Relaxed point defects in AuAgSc2O4 (Pbcm)

Each is one defect in a periodic cell, named by the atoms that it adds and removes. Nearby atoms may have rearranged, and its site needn't be the most stable one. Unless it was free, the lattice is the bulk crystal's, which may come from another functional.

N in place of one O atom (Ag16Au16NO63Sc32, atomic moments summing to 0.8 μB), relaxed in r2SCAN+rVV10:
128
Lattice="-12.7942 0 0 -6.3971 -11.0912 0 -6.3971 0 12.3015" pbc="T T T"
Sc -13.607 -9.699 -0.001
Sc -10.371 -9.707 0.005
Sc -11.973 -6.932 0
Sc -8.812 -6.933 0.001
Sc -5.578 -6.929 0.003
Sc -8.829 -1.377 0.008
Sc -5.584 -1.385 0.002
Sc -2.423 -1.388 0.005
O -15.176 -10.622 0.991
O -11.999 -10.624 1.045
O -8.785 -10.633 0.996
O -10.402 -7.861 0.994
O -7.191 -7.855 1.043
O -16.791 -7.838 0.989
O -13.584 -7.846 1.044
O -15.186 -5.085 0.992
O -12 -5.082 1.042
O -8.785 -5.089 0.992
O -5.608 -5.075 1.042
O -13.601 -2.326 1.043
O -10.414 -2.322 0.994
O -7.199 -2.303 1.044
O -4.015 -2.315 0.997
N -18.365 -10.626 1.163
Au -18.355 -10.635 3.089
Ag -15.153 -10.628 3.073
Au -11.985 -10.627 3.076
Ag -8.774 -10.641 3.076
Ag -16.808 -7.853 3.072
Au -13.601 -7.851 3.075
Ag -10.419 -7.863 3.074
Au -7.207 -7.854 3.074
Ag -15.168 -5.09 3.073
Au -11.985 -5.083 3.074
Ag -8.773 -5.092 3.072
Au -5.593 -5.079 3.073
Au -13.611 -2.32 3.076
Ag -10.421 -2.334 3.075
Au -7.21 -2.306 3.075
Ag -4.024 -2.317 3.077
O -18.398 -10.626 5.133
O -12 -10.626 5.106
O -13.589 -7.852 5.106
O -7.192 -7.855 5.106
O -12.001 -5.08 5.105
O -5.604 -5.078 5.104
O -13.588 -2.306 5.109
O -7.191 -2.305 5.106
O -21.579 -10.634 5.157
O -15.185 -10.632 5.156
O -16.803 -7.864 5.156
O -10.407 -7.863 5.154
O -15.184 -5.088 5.153
O -8.787 -5.087 5.152
O -16.804 -2.314 5.157
O -10.41 -2.315 5.157
Sc -13.612 -9.705 6.148
Sc -18.374 -6.932 6.147
Sc -15.215 -6.931 6.148
Sc -11.977 -6.932 6.149
Sc -8.818 -6.931 6.146
Sc -16.772 -4.16 6.149
Sc -13.614 -4.16 6.149
Sc -10.376 -4.159 6.149
Sc -7.217 -4.159 6.148
Sc -8.818 -1.385 6.148
Sc -20.008 -9.706 6.159
Sc -16.774 -9.704 6.16
Sc -10.376 -9.706 6.15
Sc -15.214 -1.386 6.152
Sc -11.979 -1.386 6.161
Sc -5.58 -1.385 6.152
O -15.18 -8.773 7.147
O -8.788 -8.773 7.144
O -16.805 -6.002 7.145
O -10.407 -6.003 7.144
O -15.185 -3.231 7.147
O -8.786 -3.229 7.144
O -18.399 -8.778 7.201
O -12.001 -8.784 7.193
O -19.987 -6.011 7.192
O -13.589 -6.012 7.194
O -18.399 -3.239 7.192
O -12.002 -3.243 7.197
O -13.595 -0.468 7.204
O -10.403 -0.459 7.153
O -7.193 -0.466 7.193
O -4.01 -0.456 7.151
Ag -21.558 -8.763 9.219
Au -18.379 -8.778 9.23
Ag -15.158 -8.775 9.225
Au -11.983 -8.778 9.223
Au -19.997 -6.006 9.222
Ag -16.817 -6.001 9.225
Au -13.602 -6.008 9.225
Ag -10.421 -5.996 9.223
Au -18.386 -3.239 9.221
Ag -15.173 -3.224 9.226
Au -11.99 -3.236 9.227
Ag -8.777 -3.227 9.224
Ag -16.826 -0.451 9.234
Au -13.61 -0.462 9.232
Ag -10.419 -0.456 9.23
Au -7.208 -0.467 9.223
O -18.402 -3.253 11.25
O -21.557 -8.757 11.294
O -18.388 -8.785 11.259
O -15.172 -8.782 11.305
O -11.999 -8.778 11.252
O -19.979 -6.01 11.253
O -16.797 -6.005 11.304
O -13.588 -6.008 11.256
O -10.408 -5.995 11.301
O -15.187 -3.22 11.305
O -12.004 -3.234 11.257
O -8.79 -3.228 11.302
O -13.594 -0.464 11.261
O -10.408 -0.456 11.308
O -7.197 -0.47 11.252
O -16.821 -0.446 11.317
Sc -23.156 -9.677 12.285
Sc -13.609 -9.709 12.289
Sc -21.607 -6.923 12.296
Sc -20.013 -4.163 12.298
Sc -16.772 -4.161 12.299
Sc -13.615 -4.153 12.299
Sc -10.379 -4.155 12.3
Sc -18.392 -1.405 12.293

N in place of one O atom (Ag32Au32NO127Sc64, charge -1), relaxed in r2SCAN+rVV10:
256
Lattice="0 11.0912 -12.3015 0 11.0912 12.3015 12.7942 11.0912 0" pbc="T T T"
O 7.192 17.105 -11.26
N 0.795 11.561 -11.198
Au 0.811 11.559 -9.218
Ag 2.356 14.293 -9.228
Au 5.594 14.33 -9.233
Ag 4.018 17.082 -9.234
Au 7.204 17.106 -9.231
Ag 8.778 19.874 -9.232
Au 11.977 19.866 -9.223
Ag 10.455 22.636 -9.227
O 5.603 14.331 -7.2
O 4.007 17.094 -7.153
O 7.191 17.104 -7.199
O 10.405 17.094 -7.151
O 5.602 19.877 -7.198
O 8.783 19.865 -7.15
O 12 19.878 -7.189
O 12.001 25.422 -7.19
O 2.386 8.778 -7.142
O 4.006 11.547 -7.143
O 0.792 11.558 -7.135
O 2.385 14.319 -7.143
O 8.785 14.321 -7.149
O 10.407 22.639 -7.144
Sc 3.977 9.704 -6.155
Sc 5.574 12.477 -6.155
Sc 3.973 15.247 -6.158
Sc 0.817 15.252 -6.155
Sc 7.212 15.25 -6.155
Sc 10.374 15.251 -6.155
Sc 2.418 18.025 -6.153
Sc 5.578 18.022 -6.157
Sc 8.817 18.024 -6.154
Sc 11.978 18.027 -6.156
Sc 7.215 20.797 -6.156
Sc 10.374 20.796 -6.156
Sc 8.821 23.569 -6.153
Sc 0.817 9.711 -6.144
Sc 2.414 12.475 -6.144
Sc 11.979 23.568 -6.146
O 4.014 13.412 -5.151
O 2.39 16.183 -5.159
O 8.784 16.179 -5.16
O 4.01 18.953 -5.161
O 10.403 18.95 -5.157
O 8.782 21.725 -5.157
O 10.4 24.504 -5.15
O 0.793 7.846 -5.102
O 2.399 10.628 -5.142
O 5.607 10.624 -5.109
O 0.793 13.411 -5.096
O 7.189 13.398 -5.112
O 5.602 16.171 -5.113
O 11.998 16.171 -5.114
O 7.188 18.943 -5.112
O 5.603 21.716 -5.115
O 11.988 21.71 -5.096
O 11.998 27.265 -5.111
Ag 2.373 5.09 -3.082
Au 0.807 7.856 -3.073
Ag 4.024 7.859 -3.078
Ag 2.379 10.634 -3.067
Au 5.592 10.623 -3.078
Ag 8.776 10.636 -3.081
Au 0.805 13.405 -3.068
Ag 4.025 13.408 -3.074
Au 7.197 13.401 -3.081
Ag 10.425 13.403 -3.072
Ag 2.375 16.182 -3.08
Au 5.591 16.17 -3.081
Ag 8.772 16.181 -3.081
Au 11.988 16.177 -3.082
Au 0.807 18.935 -3.075
Au 7.204 18.946 -3.08
Ag 4.022 18.955 -3.083
Ag 10.42 18.951 -3.078
Au 5.598 21.713 -3.083
Ag 8.771 21.728 -3.077
Au 11.982 21.713 -3.067
Au 7.209 24.494 -3.081
Ag 10.418 24.499 -3.073
Au 11.986 27.257 -3.079
O 7.189 7.853 -1.051
O 7.179 13.402 -1.051
O 5.602 16.168 -1.05
O 12.001 16.183 -1.053
O 0.794 18.926 -1.05
O 7.193 18.945 -1.05
O 5.615 21.709 -1.055
O 7.203 24.493 -1.052
O 0.794 2.32 -1.048
O 2.388 5.102 -1.006
O 0.794 7.859 -1.043
O 4.011 7.868 -1
O 2.388 10.635 -0.991
O 5.599 10.625 -1.046
O 8.777 10.628 -1.006
O 0.794 13.393 -1.038
O 4.007 13.405 -0.996
O 10.396 13.416 -1
O 2.389 16.165 -1.002
O 8.777 16.187 -1.004
O 4.02 18.947 -1.008
O 10.407 18.959 -0.999
O 2.4 21.718 -0.997
O 8.79 21.726 -0.998
O 12.002 21.717 -1.037
O 4.021 24.507 -1.002
O 10.41 24.496 -0.995
O 12 27.247 -1.049
O 8.787 27.27 -1.002
O 10.397 30.04 -1.007
Sc 0.819 4.153 -0.003
Sc 3.975 4.153 -0.017
Sc 2.422 6.931 -0.003
Sc 5.581 6.933 -0.003
Sc 0.818 9.705 0.005
Sc 3.979 9.705 0.003
Sc 7.218 9.707 -0.002
Sc 10.382 9.71 -0.001
Sc 2.421 12.479 0.002
Sc 5.582 12.477 0
Sc 8.827 12.48 -0.02
Sc 10.377 15.243 -0.017
Sc 0.818 15.252 0.001
Sc 3.977 15.252 0
Sc 7.215 15.252 -0.004
Sc 2.415 18.03 -0.021
Sc 5.578 18.024 -0.003
Sc 8.817 18.024 -0.005
Sc 11.976 18.021 0
Sc 3.972 20.799 -0.005
Sc 7.213 20.799 -0.001
Sc 10.374 20.796 0.003
Sc 5.571 23.571 -0.019
Sc 8.816 23.57 -0.003
Sc 11.977 23.569 0.005
Sc 7.215 26.343 -0.005
Sc 10.374 26.344 0
Sc 8.819 29.116 -0.005
Sc 11.982 29.121 -0.02
Sc 12.016 12.457 0.063
Sc 0.818 20.84 0.073
Sc 2.382 23.546 0.063
O 2.401 3.268 0.996
O 0.796 6.024 1.04
O 4.013 6.008 0.99
O 2.39 8.777 0.999
O 5.603 8.786 1.043
O 8.778 8.771 0.992
O 4.009 11.549 0.998
O 10.369 11.541 0.997
O 7.187 11.559 1.04
O 2.389 14.319 0.999
O 5.603 14.331 1.043
O 8.779 14.325 0.989
O 11.988 14.372 1.046
O 0.794 17.099 1.039
O 4.011 17.09 0.99
O 7.192 17.104 1.041
O 10.401 17.1 0.99
O 2.415 19.836 0.997
O 5.613 19.871 1.04
O 8.786 19.867 0.995
O 12 19.878 1.047
O 4.047 22.63 0.994
O 10.406 22.64 0.999
O 7.197 22.651 1.039
O 5.61 25.426 1.038
O 8.786 25.412 0.995
O 12 25.42 1.047
O 10.404 28.181 0.989
O 11.973 30.934 1.048
O 0.796 11.558 1.05
Au 0.807 6.018 3.071
Ag 2.374 8.774 3.077
Au 5.591 8.783 3.072
Ag 4.023 11.547 3.076
Au 0.807 11.559 3.081
Au 7.201 11.56 3.07
Ag 2.374 14.325 3.077
Au 5.591 14.33 3.072
Ag 8.777 14.318 3.068
Au 11.983 14.344 3.076
Au 0.805 17.102 3.07
Ag 4.016 17.101 3.068
Au 7.203 17.104 3.071
Ag 10.421 17.086 3.069
Ag 2.36 19.893 3.075
Au 5.594 19.874 3.07
Ag 8.77 19.867 3.073
Au 11.987 19.875 3.076
Ag 3.994 22.634 3.074
Ag 10.417 22.638 3.077
Au 7.203 22.652 3.07
Ag 8.77 25.416 3.073
Au 11.986 25.417 3.077
Ag 10.425 28.191 3.069
O 0.794 6.016 5.104
O 0.794 11.559 5.112
O 7.192 11.56 5.103
O 5.603 14.331 5.103
O 8.785 14.321 5.149
O 0.794 17.103 5.103
O 4.008 17.095 5.149
O 7.193 17.104 5.103
O 5.605 19.876 5.103
O 12.002 19.879 5.106
O 7.19 22.651 5.103
O 12 25.419 5.107
O 2.385 8.779 5.155
O 4.005 11.55 5.155
O 2.387 14.318 5.155
O 10.406 17.095 5.15
O 8.786 19.867 5.152
O 10.406 22.642 5.155
Sc 3.976 9.706 6.149
Sc 5.58 12.478 6.148
Sc 10.377 15.248 6.144
Sc 0.816 15.252 6.15
Sc 3.977 15.251 6.146
Sc 7.217 15.251 6.146
Sc 2.417 18.028 6.147
Sc 5.58 18.024 6.144
Sc 8.819 18.024 6.148
Sc 11.978 18.024 6.146
Sc 7.214 20.798 6.145
Sc 10.375 20.798 6.149
Sc 0.816 9.706 6.16
Sc 2.418 12.479 6.161
Sc 8.816 23.57 6.151
Sc 11.976 23.568 6.159
O 4.012 13.41 7.146
O 2.389 16.181 7.141
O 8.786 16.181 7.142
O 4.012 18.949 7.143
O 10.407 18.954 7.141
O 8.785 21.726 7.142
O 10.404 24.501 7.147
O 0.793 7.852 7.191
O 2.39 10.634 7.152
O 0.792 13.401 7.194
O 7.191 13.399 7.189
O 5.604 16.17 7.187
O 7.192 18.944 7.189
O 11.998 21.715 7.195
Ag 2.372 10.634 9.235
Au 0.804 13.409 9.231
Ag 4.017 13.403 9.228
Au 5.597 16.173 9.219
Ag 8.773 16.184 9.222
Au 7.203 18.948 9.221
Ag 10.422 18.956 9.22
Au 11.982 21.711 9.233
O 5.613 16.179 11.249
O 11.992 21.708 11.257

One O vacancy (Ag16Au16O63Sc32, charge +2), relaxed in r2SCAN+rVV10:
127
Lattice="-12.7942 0 0 -6.3971 -11.0912 0 -6.3971 0 12.3015" pbc="T T T"
Sc -15.216 -6.938 0.039
Sc -7.198 -4.192 0.045
Sc -5.569 -1.391 0.035
Sc -10.334 -9.707 0.062
Sc -7.248 -9.704 0.061
Sc -11.957 -6.899 0.062
Sc -5.598 -6.897 0.061
Sc -10.392 -4.193 0.056
Sc -11.968 -1.389 0.056
O -8.781 -10.661 1.031
O -18.334 -10.581 1.029
O -12.067 -10.587 1.02
O -16.815 -7.929 0.979
O -13.579 -7.934 1.02
O -10.394 -7.856 1.02
O -15.179 -5.1 0.995
O -8.782 -5.101 1.016
O -13.578 -2.312 1.046
O -10.337 -2.299 0.987
O -7.255 -2.273 1.026
O -4.009 -2.32 1.001
O -7.202 -7.844 1.06
O -12.022 -5.067 1.064
O -5.589 -5.061 1.063
Ag -14.97 -10.626 2.968
Ag -8.766 -10.659 3.1
Au -18.302 -10.616 3.064
Au -12.03 -10.611 3.058
Ag -16.796 -7.948 3.063
Au -13.625 -7.922 3.055
Ag -10.4 -7.855 3.093
Au -7.208 -7.856 3.089
Ag -15.165 -5.087 3.076
Au -12.001 -5.082 3.094
Ag -8.773 -5.097 3.094
Au -5.596 -5.066 3.093
Au -13.589 -2.304 3.08
Ag -10.372 -2.256 3.075
Au -7.256 -2.257 3.064
Ag -4.012 -2.323 3.079
O -18.39 -10.632 5.089
O -12.013 -10.628 5.086
O -16.802 -7.867 5.136
O -13.599 -7.866 5.082
O -7.199 -7.85 5.111
O -15.184 -5.09 5.149
O -12.003 -5.079 5.11
O -5.614 -5.072 5.11
O -13.587 -2.302 5.105
O -7.206 -2.293 5.091
O -4.016 -2.313 5.149
O -21.582 -10.636 5.157
O -15.189 -10.641 5.15
O -10.405 -7.86 5.157
O -8.788 -5.089 5.165
O -10.407 -2.311 5.153
Sc -20.012 -9.703 6.141
Sc -16.762 -9.712 6.146
Sc -10.378 -9.706 6.143
Sc -18.374 -6.93 6.14
Sc -15.219 -6.932 6.149
Sc -11.98 -6.932 6.142
Sc -16.777 -4.16 6.148
Sc -13.614 -4.16 6.15
Sc -15.22 -1.387 6.149
Sc -13.632 -9.716 6.158
Sc -8.821 -6.929 6.174
Sc -10.377 -4.157 6.159
Sc -7.221 -4.156 6.16
Sc -11.978 -1.389 6.158
Sc -8.826 -1.373 6.17
Sc -5.584 -1.387 6.153
O -16.807 -6.005 7.144
O -15.187 -3.227 7.132
O -4.017 -0.454 7.148
O -18.402 -8.787 7.174
O -15.186 -8.767 7.155
O -12.004 -8.788 7.177
O -8.789 -8.782 7.152
O -19.983 -6.011 7.208
O -13.591 -6.018 7.197
O -10.418 -6.004 7.156
O -18.402 -3.235 7.204
O -12.006 -3.239 7.207
O -8.789 -3.227 7.15
O -13.593 -0.462 7.21
O -10.421 -0.455 7.166
O -7.185 -0.47 7.215
Ag -21.562 -8.8 9.231
Au -18.353 -8.763 9.186
Ag -15.174 -8.776 9.235
Au -12.014 -8.764 9.191
Au -20.002 -6.022 9.239
Ag -16.832 -5.994 9.229
Au -13.598 -6.012 9.23
Ag -10.43 -6.003 9.237
Ag -15.169 -3.299 9.187
Au -18.378 -3.228 9.237
Au -12.001 -3.231 9.238
Ag -8.769 -3.229 9.221
Au -13.635 -0.451 9.236
Ag -10.428 -0.455 9.245
Au -7.186 -0.461 9.248
Ag -16.809 -0.448 9.233
O -18.292 -8.727 11.217
O -12.101 -8.723 11.22
O -21.579 -8.855 11.349
O -15.183 -8.794 11.326
O -19.985 -6.05 11.278
O -16.815 -5.997 11.323
O -13.573 -6.004 11.271
O -10.406 -6.031 11.327
O -15.187 -3.33 11.262
O -18.371 -3.223 11.28
O -12.022 -3.226 11.278
O -8.785 -3.229 11.3
O -7.157 -0.454 11.29
O -13.632 -0.442 11.297
O -10.421 -0.442 11.333
O -16.737 -0.424 11.357
Sc -23.337 -9.61 12.075
Sc -19.839 -9.62 12.064
Sc -15.204 -1.56 12.097
Sc -15.213 -6.932 12.277
Sc -20.013 -4.162 12.27
Sc -10.366 -4.161 12.28
Sc -8.81 -1.396 12.286

One O vacancy (Ag16Au16O63Sc32, charge +1, atomic moments summing to 0.5 μB), loosely relaxed in r2SCAN+rVV10:
127
Lattice="-12.7942 0 0 -6.3971 -11.0912 0 -6.3971 0 12.3015" pbc="T T T"
Sc -10.348 -9.709 0.021
Sc -7.238 -9.707 0.017
Sc -15.213 -6.932 0.025
Sc -11.964 -6.911 0.027
Sc -5.59 -6.906 0.026
Sc -10.386 -4.181 0.025
Sc -7.2 -4.18 0.02
Sc -11.974 -1.388 0.037
Sc -5.57 -1.39 0.021
O -18.395 -10.604 1.041
O -12.007 -10.61 1.038
O -8.783 -10.647 1.005
O -16.817 -7.871 0.993
O -13.573 -7.872 1.035
O -10.4 -7.864 1
O -7.194 -7.852 1.047
O -15.179 -5.095 0.995
O -8.782 -5.096 1
O -13.584 -2.308 1.046
O -10.387 -2.329 1
O -7.203 -2.311 1.043
O -4.006 -2.317 0.997
O -12.009 -5.076 1.05
O -5.595 -5.071 1.051
Ag -15.12 -10.64 2.771
Au -18.357 -10.623 3.074
Au -12.008 -10.625 3.073
Ag -8.763 -10.649 3.09
Ag -16.782 -7.937 3.071
Au -13.612 -7.883 3.068
Ag -10.41 -7.863 3.083
Au -7.208 -7.858 3.082
Ag -15.164 -5.085 3.077
Au -11.99 -5.08 3.084
Ag -8.769 -5.103 3.083
Au -5.59 -5.076 3.084
Au -13.598 -2.304 3.082
Ag -10.385 -2.253 3.079
Au -7.226 -2.284 3.078
Ag -4.018 -2.319 3.081
O -18.406 -10.633 5.101
O -15.184 -10.638 5.065
O -11.995 -10.634 5.1
O -16.803 -7.855 5.142
O -7.196 -7.857 5.111
O -13.594 -7.849 5.092
O -12.001 -5.08 5.108
O -5.61 -5.076 5.107
O -13.59 -2.298 5.112
O -7.187 -2.302 5.101
O -21.581 -10.636 5.166
O -10.405 -7.867 5.16
O -15.184 -5.089 5.153
O -8.787 -5.091 5.159
O -16.806 -2.31 5.16
O -10.417 -2.315 5.152
Sc -16.752 -9.716 6.101
Sc -13.636 -9.718 6.101
Sc -18.374 -6.934 6.146
Sc -11.979 -6.935 6.149
Sc -16.775 -4.16 6.148
Sc -13.613 -4.159 6.146
Sc -8.821 -1.363 6.115
Sc -20.011 -9.706 6.161
Sc -10.377 -9.707 6.162
Sc -15.218 -6.934 6.155
Sc -8.82 -6.933 6.163
Sc -10.374 -4.156 6.154
Sc -7.22 -4.156 6.157
Sc -15.219 -1.385 6.162
Sc -11.977 -1.386 6.167
Sc -5.582 -1.385 6.168
O -15.184 -8.784 7.132
O -16.807 -6.004 7.147
O -15.184 -3.232 7.146
O -8.788 -3.214 7.138
O -10.401 -0.446 7.139
O -21.581 -8.776 7.17
O -18.387 -8.791 7.182
O -12.017 -8.794 7.183
O -19.985 -6.013 7.202
O -13.59 -6.014 7.196
O -10.412 -6.003 7.152
O -18.4 -3.241 7.205
O -12.004 -3.24 7.203
O -13.591 -0.466 7.229
O -7.201 -0.458 7.191
O -4.013 -0.456 7.175
Au -18.372 -8.781 9.204
Ag -15.168 -8.785 9.214
Au -11.996 -8.78 9.205
Au -20.003 -6.018 9.231
Ag -16.826 -5.998 9.226
Au -13.601 -6.011 9.225
Ag -10.423 -6.003 9.229
Ag -15.166 -3.25 9.215
Au -18.376 -3.231 9.234
Au -11.993 -3.23 9.232
Ag -8.768 -3.22 9.214
Ag -10.418 -0.45 9.221
Au -7.196 -0.46 9.224
Ag -21.56 -8.806 9.26
Au -13.633 -0.451 9.263
Ag -16.8 -0.442 9.269
O -18.37 -8.771 11.244
O -12.024 -8.766 11.245
O -15.183 -8.782 11.303
O -19.987 -6.031 11.265
O -16.806 -6.001 11.31
O -13.581 -6.01 11.261
O -10.4 -6.016 11.313
O -15.182 -3.253 11.299
O -18.384 -3.227 11.269
O -12.008 -3.231 11.266
O -8.783 -3.231 11.297
O -10.414 -0.454 11.309
O -7.168 -0.465 11.264
O -13.638 -0.44 11.322
O -21.58 -8.851 11.377
O -16.736 -0.424 11.387
Sc -19.902 -9.653 12.222
Sc -23.275 -9.644 12.228
Sc -15.205 -1.497 12.248
Sc -15.212 -6.935 12.29
Sc -20.011 -4.159 12.285
Sc -10.367 -4.159 12.289
Sc -8.812 -1.393 12.286

One Ag vacancy (Ag15Au16O64Sc32, charge -1), loosely relaxed in r2SCAN+rVV10:
127
Lattice="-12.7942 0 0 -6.3971 -11.0912 0 -6.3971 0 12.3015" pbc="T T T"
Sc -15.214 -6.935 -0.001
Sc -8.817 -6.934 -0.001
Sc -13.612 -4.16 -0.001
Sc -3.977 -4.159 -0.001
Sc -11.975 -1.383 -0.001
Sc -16.733 -9.726 0.074
Sc -13.647 -9.724 0.083
Sc -8.818 -1.342 0.08
O -18.419 -10.63 1.047
O -15.182 -10.633 1.029
O -11.979 -10.632 1.048
O -8.786 -10.634 0.984
O -10.405 -7.866 0.99
O -7.192 -7.856 1.04
O -16.804 -7.847 1.004
O -15.183 -5.085 0.994
O -11.999 -5.081 1.04
O -8.785 -5.091 0.993
O -5.604 -5.082 1.04
O -13.595 -2.309 1.04
O -10.421 -2.324 1.005
O -4.004 -2.318 0.992
O -13.585 -7.831 1.051
O -7.174 -2.315 1.05
Au -18.419 -10.634 3.075
Au -11.968 -10.632 3.075
Ag -8.778 -10.633 3.074
Ag -10.425 -7.872 3.075
Au -7.208 -7.856 3.074
Ag -16.834 -7.812 3.073
Au -13.59 -7.829 3.076
Ag -15.168 -5.092 3.075
Au -11.979 -5.082 3.075
Ag -8.768 -5.087 3.075
Au -5.587 -5.085 3.074
Ag -10.455 -2.359 3.075
Au -13.612 -2.314 3.074
Au -7.186 -2.317 3.075
Ag -4.026 -2.314 3.075
O -18.419 -10.631 5.102
O -15.184 -10.634 5.114
O -11.98 -10.632 5.102
O -7.192 -7.855 5.109
O -16.805 -7.847 5.144
O -13.585 -7.833 5.1
O -12 -5.081 5.109
O -5.604 -5.082 5.109
O -13.595 -2.309 5.108
O -10.421 -2.324 5.145
O -7.174 -2.316 5.099
O -21.58 -10.634 5.164
O -10.406 -7.866 5.159
O -15.183 -5.085 5.155
O -8.786 -5.09 5.157
O -16.799 -2.318 5.159
Sc -16.732 -9.728 6.072
Sc -13.653 -9.728 6.068
Sc -15.216 -6.935 6.149
Sc -8.818 -6.934 6.149
Sc -13.613 -4.16 6.15
Sc -8.817 -1.34 6.067
Sc -20.005 -9.707 6.166
Sc -10.38 -9.707 6.166
Sc -18.369 -6.941 6.157
Sc -11.979 -6.941 6.159
Sc -16.772 -4.161 6.151
Sc -10.371 -4.152 6.156
Sc -7.22 -4.152 6.154
Sc -15.214 -1.384 6.156
Sc -11.977 -1.384 6.152
Sc -5.581 -1.383 6.154
O -15.182 -8.768 7.129
O -16.803 -6.001 7.149
O -10.405 -6.002 7.148
O -8.786 -3.21 7.131
O -10.412 -0.459 7.127
O -18.383 -8.794 7.189
O -12.017 -8.795 7.187
O -8.786 -8.772 7.16
O -19.986 -6.012 7.194
O -13.59 -6.009 7.196
O -18.395 -3.241 7.196
O -15.183 -3.231 7.155
O -12.005 -3.24 7.195
O -13.591 -0.471 7.208
O -7.188 -0.47 7.178
O -4.008 -0.462 7.16
Ag -21.563 -8.773 9.243
Au -18.383 -8.787 9.225
Ag -15.167 -8.773 9.207
Au -11.986 -8.786 9.224
Au -20.002 -6.008 9.224
Ag -16.816 -6.002 9.227
Au -13.605 -6.007 9.227
Ag -10.42 -6.002 9.225
Au -18.382 -3.237 9.227
Ag -15.168 -3.215 9.238
Au -11.985 -3.238 9.225
Ag -8.771 -3.216 9.212
Ag -16.82 -0.455 9.243
Au -13.598 -0.467 9.245
Ag -10.422 -0.456 9.206
Au -7.202 -0.465 9.208
O -7.193 -0.471 11.244
O -21.577 -8.769 11.322
O -18.412 -8.793 11.26
O -15.182 -8.772 11.29
O -11.985 -8.793 11.259
O -19.985 -6.008 11.254
O -16.802 -6.001 11.304
O -13.588 -6.011 11.257
O -10.405 -6 11.302
O -18.4 -3.24 11.257
O -15.182 -3.21 11.317
O -11.997 -3.241 11.255
O -8.785 -3.231 11.295
O -16.808 -0.458 11.323
O -13.584 -0.468 11.276
O -10.404 -0.461 11.29
Sc -16.777 -9.706 12.283
Sc -13.606 -9.706 12.284
Sc -18.376 -6.942 12.292
Sc -11.972 -6.942 12.294
Sc -16.766 -4.151 12.296
Sc -13.617 -4.151 12.297
Sc -11.976 -1.384 12.298
Sc -8.818 -1.385 12.294

One Sc vacancy (Ag16Au16O64Sc31, charge -3), relaxed in r2SCAN+rVV10:
127
Lattice="-12.7942 0 0 -6.3971 -11.0912 0 -6.3971 0 12.3015" pbc="T T T"
Sc -10.465 -9.707 -0.001
Sc -15.174 -7.015 -0.001
Sc -13.616 -4.181 0.016
Sc -10.377 -4.165 -0.001
Sc -11.955 -1.376 0.005
Sc -2.445 -1.38 0.002
Sc -8.776 -1.305 -0.001
O -18.42 -10.629 1.032
O -8.771 -10.642 0.982
O -16.816 -7.858 1.023
O -10.404 -7.861 1.022
O -7.194 -7.846 1.048
O -15.196 -5.065 0.993
O -11.992 -5.06 1.045
O -8.777 -5.095 1.002
O -5.615 -5.084 1.05
O -13.593 -2.306 1.039
O -10.419 -2.334 0.986
O -4.01 -2.328 0.983
O -15.36 -10.747 1.094
O -11.808 -10.732 1.143
O -13.597 -7.616 1.144
O -7.191 -2.323 1.062
Au -18.388 -10.634 3.049
Ag -8.792 -10.639 3.05
Au -11.931 -10.651 3.113
Ag -15.154 -10.627 3.094
Ag -16.802 -7.87 3.082
Ag -10.443 -7.868 3.085
Au -13.608 -7.785 3.114
Au -7.207 -7.847 3.066
Ag -15.171 -5.097 3.065
Au -11.976 -5.073 3.067
Ag -8.771 -5.093 3.072
Au -5.59 -5.084 3.071
Au -13.606 -2.315 3.062
Ag -10.403 -2.307 3.056
Au -7.205 -2.321 3.078
Ag -4.036 -2.312 3.056
O -21.593 -10.638 5.136
O -18.384 -10.631 5.088
O -7.192 -7.837 5.099
O -11.997 -5.083 5.113
O -5.6 -5.079 5.11
O -16.804 -2.321 5.148
O -13.586 -2.315 5.101
O -10.399 -2.32 5.146
O -7.188 -2.309 5.116
O -15.164 -10.625 5.171
O -12.015 -10.615 5.151
O -16.795 -7.857 5.161
O -13.585 -7.866 5.154
O -10.406 -7.86 5.167
O -15.18 -5.092 5.158
O -8.785 -5.091 5.157
Sc -20.006 -9.708 6.11
Sc -16.771 -9.705 6.144
Sc -16.768 -4.16 6.149
Sc -13.609 -4.16 6.149
Sc -10.375 -4.16 6.149
Sc -7.213 -4.16 6.149
Sc -15.21 -1.386 6.137
Sc -11.975 -1.385 6.136
Sc -8.814 -1.385 6.141
Sc -5.578 -1.385 6.147
Sc -13.609 -9.704 6.186
Sc -10.373 -9.706 6.154
Sc -18.372 -6.935 6.151
Sc -15.21 -6.935 6.16
Sc -11.975 -6.935 6.161
Sc -8.814 -6.935 6.157
O -21.56 -8.786 7.128
O -18.413 -8.796 7.147
O -16.804 -6 7.149
O -15.18 -3.227 7.141
O -8.785 -3.229 7.141
O -13.585 -0.455 7.143
O -10.407 -0.46 7.131
O -4.001 -0.463 7.136
O -15.196 -8.774 7.162
O -11.987 -8.781 7.209
O -19.982 -6.011 7.182
O -13.586 -6.005 7.198
O -10.4 -6 7.151
O -18.395 -3.241 7.188
O -11.998 -3.236 7.185
O -7.193 -0.483 7.199
Ag -21.549 -8.785 9.205
Au -18.325 -8.759 9.185
Ag -15.189 -8.774 9.248
Au -11.991 -8.778 9.248
Au -20 -6.001 9.22
Ag -16.83 -6.008 9.242
Au -13.607 -6.006 9.236
Ag -10.403 -6.015 9.242
Au -18.385 -3.237 9.227
Ag -15.172 -3.224 9.234
Au -11.977 -3.249 9.23
Ag -8.77 -3.227 9.226
Ag -16.8 -0.452 9.215
Au -13.604 -0.539 9.184
Ag -10.442 -0.452 9.213
Au -7.208 -0.473 9.232
O -21.759 -8.662 11.204
O -18.206 -8.685 11.155
O -19.985 -5.999 11.236
O -18.408 -3.238 11.248
O -13.595 -0.706 11.153
O -7.193 -0.477 11.249
O -15.167 -8.772 11.315
O -12.022 -8.785 11.266
O -16.804 -5.995 11.315
O -13.592 -6.016 11.259
O -10.42 -5.988 11.311
O -15.197 -3.258 11.306
O -11.991 -3.262 11.253
O -8.777 -3.227 11.295
O -16.815 -0.466 11.273
O -10.403 -0.462 11.275
Sc -23.055 -9.708 12.298
Sc -13.614 -9.707 12.299
Sc -18.43 -7.026 12.298
Sc -15.238 -6.943 12.296
Sc -11.956 -6.946 12.293
Sc -10.376 -4.159 12.3
Sc -13.616 -4.142 12.282
Sc -12.031 -1.298 12.299
